Relaxed structures: RuAl(110) on ZrO2(110) (polar orthorhombic hafnia structure)

The metal film is strained to fit the substrate, and the learned potential PET-MAD placed it. DFT then relaxed the substrate's upper half and the film's two nearest planes, with the rest of the film rigid.

The substrate's slab alone (24 O and 12 Zr atoms), relaxed in r2SCAN+rVV10:
36
Lattice="0 5.0843 0 -7.3076 0 0 0 0 28.8909" pbc="T T F"
O -2.486 1.207 5.5
O -6.895 3.432 5.522
O -2.376 3.839 5.686
Zr -4.077 0.017 5.941
O -5.995 0.846 6.035
Zr -0.707 5.009 5.969
O -4.48 3.279 6.818
Zr -2.503 2.534 7.251
Zr -6.332 2.565 7.267
O -0.806 1.271 7.598
O -3.681 0.742 7.717
O -0.748 3.832 7.718
O -5.965 1.263 9.092
O -3.103 3.255 9.13
O -5.863 3.813 9.201
Zr -0.378 0.022 9.422
Zr -4.197 5.067 9.591
O -2.206 0.711 10.001
O -0.691 3.253 10.467
Zr -6.017 2.525 10.867
Zr -2.528 2.566 11.035
O -7.113 0.713 11.326
O -4.351 1.271 11.256
O -4.25 3.806 11.364
O -2.158 1.292 12.739
O -6.529 3.287 12.742
O -2.101 3.815 12.859
Zr -3.882 0.025 13.191
Zr -0.403 5.077 13.206
O -5.734 0.739 13.638
O -4.218 3.392 14.424
Zr -2.199 2.47 14.488
Zr -6.135 2.56 14.518
O -0.53 1.299 14.77
O -3.321 0.894 14.935
O -0.42 3.751 14.958

The strained film alone (12 Al and 12 Ru atoms), relaxed in r2SCAN+rVV10:
24
Lattice="0 5.0843 0 -7.3076 0 0 0 0 28.8909" pbc="T T F"
Ru -4.234 0.746 17.049
Ru -1.798 2.441 17.049
Ru -6.67 4.135 17.049
Al -6.67 1.593 17.065
Al -4.234 3.288 17.065
Al -1.798 4.983 17.065
Ru -0.58 0.745 19.161
Al -3.016 1.593 19.158
Ru -5.452 2.44 19.161
Al -0.58 3.287 19.158
Ru -3.016 4.135 19.161
Al -5.452 4.982 19.158
Ru -4.234 0.745 21.252
Al -6.67 1.593 21.252
Ru -1.798 2.44 21.252
Al -4.234 3.287 21.252
Ru -6.67 4.135 21.252
Al -1.798 4.982 21.252
Ru -0.58 0.745 23.357
Al -3.016 1.593 23.357
Ru -5.452 2.44 23.357
Al -0.58 3.287 23.357
Ru -3.016 4.135 23.357
Al -5.452 4.982 23.357
